Relaxed structures from a DFT study of the etch step HF(g) → F (on 2 Sr) + H (on 1 O) (HF splitting its H-F bond, starting over Sr and O) on bare tetragonal SrTiO3(001), SrO-ended

They can include metastable forms and reference structures, such as a clean host or a free molecule. Learned potentials proposed many of the starting structures, and made any amorphous part.

A slab (FHO56Sr24Ti16), relaxed in r2SCAN+rVV10 with the first 40 atoms held:
98
Lattice="11.0046 0 0 0 11.0046 0 0 0 25" pbc="T T F"
O 5.495 0.001 6
O 10.998 0.001 6
O 2.754 2.752 6
O 8.257 2.752 6
O 5.495 5.503 6
O 10.998 5.503 6
O 2.754 8.255 6
O 8.257 8.255 6
Sr 2.751 0.003 6.193
Sr 8.253 0.003 6.193
Sr 5.499 2.754 6.193
Sr 11.001 2.754 6.193
Sr 2.751 5.505 6.193
Sr 8.253 5.505 6.193
Sr 5.499 8.256 6.193
Sr 11.001 8.256 6.193
Ti 5.501 0.002 7.918
Ti 11.003 0.002 7.918
Ti 2.749 2.753 7.918
Ti 8.252 2.753 7.918
Ti 5.501 5.505 7.918
Ti 11.003 5.505 7.918
Ti 2.749 8.256 7.918
Ti 8.252 8.256 7.918
O 4.061 1.313 7.957
O 9.564 1.313 7.957
O 1.31 1.441 7.95
O 6.812 1.441 7.95
O 4.188 4.064 7.957
O 9.69 4.064 7.957
O 1.437 4.192 7.951
O 6.939 4.192 7.951
O 4.061 6.816 7.957
O 9.564 6.816 7.957
O 1.31 6.943 7.95
O 6.812 6.943 7.95
O 4.188 9.567 7.957
O 9.69 9.567 7.957
O 1.437 9.694 7.951
O 6.939 9.694 7.951
O 2.774 2.732 9.919
Sr 0.004 2.757 9.918
Sr 5.493 2.811 9.928
O 8.248 2.752 9.904
Sr 2.754 5.49 9.92
O 5.495 5.503 9.911
Sr 8.251 5.514 9.919
O 10.985 5.48 9.889
Sr 5.505 8.205 9.932
O 2.797 8.31 9.923
O 8.221 8.289 9.919
Sr 10.994 8.256 9.925
O 0.001 11.001 9.912
Sr 2.702 11.003 9.937
Sr 8.31 11.002 9.922
O 5.464 10.957 9.97
Ti 5.509 0.014 11.816
O 6.944 1.307 11.841
O 9.569 4.186 11.847
O 1.424 6.8 11.76
O 9.682 6.937 11.846
Ti 0.006 -0.001 11.931
O 1.437 1.312 11.879
O 4.21 1.428 11.946
O 9.694 1.436 11.87
Ti 2.75 2.735 11.947
Ti 8.254 2.764 11.9
O 1.314 4.06 11.856
O 6.816 4.072 11.873
O 4.068 4.189 11.887
Ti 5.492 5.521 11.937
Ti 11.002 5.51 11.874
O 6.942 6.813 11.864
O 4.194 6.952 11.883
Ti 2.733 8.245 11.94
O 1.318 9.574 11.879
O 9.565 9.692 11.885
Ti 8.227 8.26 11.953
O 6.789 9.579 11.984
O 4.089 9.719 12.112
Sr 10.997 2.777 13.631
Sr 2.691 5.492 13.638
Sr 8.27 5.509 13.632
Sr 10.984 8.215 13.646
Sr 8.308 0.05 13.659
Sr 5.528 2.816 13.667
O 0.006 0.009 13.84
O 2.71 2.774 13.839
O 8.28 2.777 13.808
O 0.005 5.511 13.798
O 5.512 5.518 13.839
O 2.563 8.062 13.781
Sr 5.404 8.223 13.79
O 8.295 8.2 13.839
Sr 2.679 10.948 13.8
O 5.826 0.334 14.011
H 5.305 10.83 14.672
F 4.271 9.808 15.307
